Relaxed crystal structures

UAsTe (P4/nmm), relaxed in r2SCAN+rVV10:
{"group": "P4/nmm", "origin": 2, "cell": {"a": 4.129, "c": 9.07}, "sites": [["U", "2c", 0.25, 0.25, 0.2474], ["As", "2a", 0.75, 0.25, 0], ["Te", "2c", 0.25, 0.25, 0.6263]]}

PaAsTe (I4/mmm), relaxed in r2SCAN+rVV10:
{"group": "I4/mmm", "cell": {"a": 4.231, "c": 16.857}, "sites": [["Pa", "4e", 0, 0, 0.1158], ["As", "4c", 0, 0.5, 0], ["Te", "4e", 0, 0, 0.314]]}

PaSbTe (I4/mmm), relaxed in r2SCAN+rVV10:
{"group": "I4/mmm", "cell": {"a": 4.356, "c": 17.937}, "sites": [["Pa", "4e", 0, 0, 0.1309], ["Sb", "4c", 0, 0.5, 0], ["Te", "4e", 0, 0, 0.3129]]}

PaSbTe (I4/mmm), no spin, relaxed in r2SCAN+rVV10:
{"group": "I4/mmm", "cell": {"a": 4.348, "c": 17.504}, "sites": [["Pa", "4e", 0, 0, 0.1288], ["Sb", "4c", 0, 0.5, 0], ["Te", "4e", 0, 0, 0.3137]]}

PaAsTe (P4/nmm), relaxed in r2SCAN+rVV10:
{"group": "P4/nmm", "origin": 2, "cell": {"a": 4.269, "c": 8.426}, "sites": [["Pa", "2c", 0.25, 0.25, 0.237], ["As", "2a", 0.75, 0.25, 0], ["Te", "2c", 0.25, 0.25, 0.6299]]}

ThAsTe (P4/nmm), no spin, relaxed in r2SCAN+rVV10:
{"group": "P4/nmm", "origin": 2, "cell": {"a": 4.309, "c": 8.826}, "sites": [["Th", "2c", 0.25, 0.25, 0.2415], ["As", "2a", 0.75, 0.25, 0], ["Te", "2c", 0.25, 0.25, 0.6281]]}

NpAsTe (I4/mmm), relaxed in r2SCAN+rVV10:
{"group": "I4/mmm", "cell": {"a": 4.155, "c": 17.859}, "sites": [["Np", "4e", 0, 0, 0.1235], ["As", "4c", 0, 0.5, 0], ["Te", "4e", 0, 0, 0.3131]]}

CmAsTe (I4/mmm), relaxed in r2SCAN+rVV10:
{"group": "I4/mmm", "cell": {"a": 4.108, "c": 18.275}, "sites": [["Cm", "4e", 0, 0, 0.1263], ["As", "4c", 0, 0.5, 0], ["Te", "4e", 0, 0, 0.3116]]}
